Relaxed structures: Fm-3m Ag(100) on Pnnm RuP2(101)

4 cells of Ag(100) on 1 of RuP2(101), with [01-1] along [10-1]; the film is strained by +2.0% and +1.6% in the plane and −2.6% along its normal. The learned potential PET-MAD placed the film on the substrate, for up to three pairs of terminations. DFT then relaxed up to 6 Å on each side of the interface, with the rest of the substrate held and the rest of the film rigid, and the same atoms of each slab alone.

The interface (Ag24P36Ru18), relaxed in r2SCAN+rVV10:
78
Lattice="5.8654 0 0 0 5.8914 0 0 0 46.08" pbc="T T F"
P 4.821 3.719 6.762
P 1.887 5.123 6.757
Ru 2.664 3.01 7.167
Ru 5.599 5.83 7.165
P 3.401 0.756 7.272
P 0.467 2.193 7.274
P 3.39 3.682 9.166
P 0.46 5.158 9.166
Ru 4.109 0.007 9.591
Ru 1.174 2.941 9.592
P 1.914 0.751 9.965
P 4.843 2.196 9.966
P 1.951 3.69 11.663
P 4.884 5.147 11.663
Ru 2.672 0 12.07
Ru 5.605 2.946 12.07
P 0.46 0.744 12.478
P 3.392 2.201 12.478
P 0.528 3.69 14.177
P 3.461 5.147 14.177
Ru 1.249 0 14.585
Ru 4.182 2.946 14.585
P 4.902 0.744 14.992
P 1.97 2.201 14.992
P 4.971 3.69 16.691
P 2.038 5.147 16.691
Ru 5.692 0 17.099
Ru 2.759 2.946 17.099
P 3.479 0.744 17.507
P 0.547 2.201 17.507
P 3.548 3.69 19.205
P 0.615 5.147 19.205
Ru 4.269 0 19.613
Ru 1.336 2.946 19.613
P 2.057 0.744 20.021
P 4.989 2.201 20.021
P 2.125 3.69 21.72
P 5.058 5.147 21.72
Ru 2.846 0 22.127
Ru 5.779 2.946 22.127
P 0.634 0.744 22.535
P 3.566 2.201 22.535
P 0.696 3.696 24.225
P 3.629 5.14 24.225
Ru 4.356 2.954 24.64
Ru 1.423 5.882 24.64
P 5.08 0.741 25.024
P 2.147 2.203 25.024
P 5.049 3.723 26.834
P 2.116 5.112 26.834
Ru 5.798 0.051 27.106
Ru 2.865 2.892 27.106
P 3.615 0.739 27.402
P 0.682 2.204 27.402
Ag 1.582 4.4 29.334
Ag 4.515 4.43 29.334
Ag 1.744 1.437 29.51
Ag 4.677 1.501 29.511
Ag 0.222 2.967 31.429
Ag 3.162 2.984 31.399
Ag 0.229 5.844 31.399
Ag 3.154 5.862 31.429
Ag 1.696 1.471 33.374
Ag 4.629 1.466 33.374
Ag 1.695 4.411 33.403
Ag 4.628 4.417 33.403
Ag 0.23 2.941 35.363
Ag 3.163 2.941 35.363
Ag 0.23 5.887 35.363
Ag 3.163 5.887 35.363
Ag 1.694 1.466 37.363
Ag 4.626 1.466 37.363
Ag 1.694 4.412 37.363
Ag 4.626 4.412 37.363
Ag 0.226 2.941 39.314
Ag 3.159 2.941 39.314
Ag 0.226 5.887 39.314
Ag 3.159 5.887 39.314

The strained slab of Fm-3m Ag(100) alone (Ag24), relaxed in r2SCAN+rVV10:
24
Lattice="5.8654 0 0 0 5.8914 0 0 0 23.04" pbc="T T F"
Ag 1.813 1.454 6.574
Ag 4.745 1.454 6.574
Ag 1.813 4.4 6.574
Ag 4.745 4.4 6.574
Ag 0.347 2.925 8.526
Ag 3.28 2.925 8.526
Ag 0.347 5.871 8.526
Ag 3.28 5.871 8.526
Ag 1.815 1.452 10.525
Ag 4.747 1.452 10.525
Ag 1.815 4.398 10.525
Ag 4.747 4.398 10.525
Ag 0.35 2.925 12.515
Ag 3.283 2.925 12.515
Ag 0.35 5.871 12.515
Ag 3.283 5.871 12.515
Ag 1.813 1.451 14.515
Ag 4.746 1.451 14.515
Ag 1.813 4.397 14.515
Ag 4.746 4.397 14.515
Ag 0.346 2.926 16.466
Ag 3.279 2.926 16.466
Ag 0.346 5.872 16.466
Ag 3.279 5.872 16.466
